Relaxed point defects in Ag2InAlTe2Se2 (C2)

Each is one defect in a periodic cell, named by the atoms that it adds and removes. Nearby atoms may have rearranged, and its site needn't be the most stable one. Unless it was free, the lattice is the bulk crystal's, which may come from another functional.

One Ag vacancy (Ag31Al16In16Se32Te32, charge -1), relaxed in r2SCAN+rVV10:
127
Lattice="-8.6199 11.7939 8.821 8.6199 11.7939 -8.821 -9.0728 11.7939 -8.8203" pbc="T T T"
Ag -2.604 20.972 -15.436
In -4.76 17.836 -13.229
Ag -4.761 23.594 -13.218
Se -2.487 22.236 -13.054
Te -0.363 19.434 -11.086
Te -4.784 25.339 -11.076
Al -6.925 15.068 -11.011
Ag -2.499 15.063 -11.022
Al 1.931 15.06 -11.014
Te -4.631 19.439 -10.965
Al -2.496 20.947 -11.024
Se -6.948 16.375 -8.991
Se 1.958 16.382 -9.003
Se -2.507 22.236 -8.998
Se -6.93 28.121 -8.992
Ag -9.062 11.8 -8.816
Ag -0.214 11.807 -8.811
In -4.646 11.959 -8.828
In 4.201 11.959 -8.809
Ag -4.65 17.694 -8.807
In -0.214 17.848 -8.813
In -9.085 17.931 -8.756
In -4.674 23.726 -8.817
Ag -4.644 29.466 -8.821
Se -2.37 16.346 -8.645
Se -6.818 22.241 -8.624
Te -9.103 13.556 -6.68
Te -0.242 13.561 -6.67
Te -4.71 19.446 -6.669
Te -9.102 25.288 -6.657
Al -6.803 9.158 -6.619
Ag -2.378 9.161 -6.622
Al 2.041 9.159 -6.609
Te -4.517 13.556 -6.562
Al -11.228 15.096 -6.612
Ag -6.81 15.101 -6.61
Al -2.382 15.064 -6.615
Ag 2.057 15.1 -6.623
Te -0.052 19.444 -6.555
Te -9.158 19.661 -6.603
Al -6.887 20.921 -6.595
Ag -2.38 20.951 -6.615
Te -4.509 25.324 -6.552
Al -11.226 26.809 -6.613
Ag -6.823 26.837 -6.612
Te -8.932 31.223 -6.555
Te 4.346 13.551 -6.543
Se -6.813 10.446 -4.59
Se 2.033 10.448 -4.581
Se -11.222 16.381 -4.588
Se -2.387 16.351 -4.587
Ag -8.948 17.825 -4.569
Se -6.806 22.243 -4.579
Se -11.235 28.12 -4.593
In -4.541 6.048 -4.404
Ag -4.539 11.809 -4.412
In -8.961 11.957 -4.421
In -0.117 11.96 -4.409
Ag -0.097 17.693 -4.411
In -4.546 17.846 -4.416
Ag -13.273 23.519 -4.406
Ag -4.529 23.585 -4.397
In -9.015 23.676 -4.383
Ag -8.957 29.471 -4.406
Se -2.264 10.45 -4.268
Se -11.075 22.09 -4.285
Se -6.718 16.377 -4.23
Se 2.192 16.367 -4.242
Se -2.251 22.231 -4.232
Se -6.684 28.117 -4.237
Te -0.149 7.634 -2.279
Te -4.565 13.541 -2.26
Te -8.994 19.424 -2.274
Te -0.126 19.441 -2.261
Te -13.42 25.326 -2.284
Te -4.552 25.341 -2.257
Ag -2.258 3.301 -2.181
Ag -6.67 9.165 -2.208
Al -2.267 9.186 -2.222
Ag 2.134 9.181 -2.183
Ag -11.114 15.092 -2.228
Al -6.696 15.059 -2.215
Ag -2.258 15.061 -2.209
Al 2.159 15.067 -2.219
Al -2.264 20.948 -2.203
Ag -15.51 20.974 -2.227
Al -11.114 20.977 -2.191
Ag -6.7 20.963 -2.2
Te -4.379 7.626 -2.135
Te -8.825 13.541 -2.147
Te 0.041 13.526 -2.126
Te -13.228 19.423 -2.13
Te -4.392 19.431 -2.14
Te -8.816 25.333 -2.147
Se -6.693 16.325 -0.173
Se -2.27 22.242 -0.176
Se -11.115 22.251 -0.152
Se -2.3 10.305 -0.131
Ag -0.092 11.729 0.01
Ag -8.841 11.788 0
In -4.366 11.88 -0.03
Ag -4.415 17.676 0.007
In -8.839 17.839 -0.007
In -0.004 17.834 -0.003
Se -2.156 4.583 0.181
Ag -4.422 6.026 0.163
Se -6.571 10.442 0.17
Se -10.987 16.325 0.18
Se -2.145 16.319 0.182
Se -15.412 22.235 0.171
Se -6.564 22.238 0.182
Te -8.867 13.533 2.147
Te -13.299 19.427 2.142
Te -4.447 19.434 2.148
Te -4.226 7.864 2.197
Al -6.497 9.126 2.19
Al -11 15.043 2.208
Ag -6.545 15.036 2.201
Te -4.269 13.485 2.252
Te -8.699 19.424 2.271
Se -6.558 10.451 4.215
Se -11.011 16.332 4.232
In -4.296 6.135 4.344
In -8.706 11.931 4.407
Ag -8.726 17.673 4.422
Se -6.449 16.321 4.579
Te -8.595 13.541 6.673
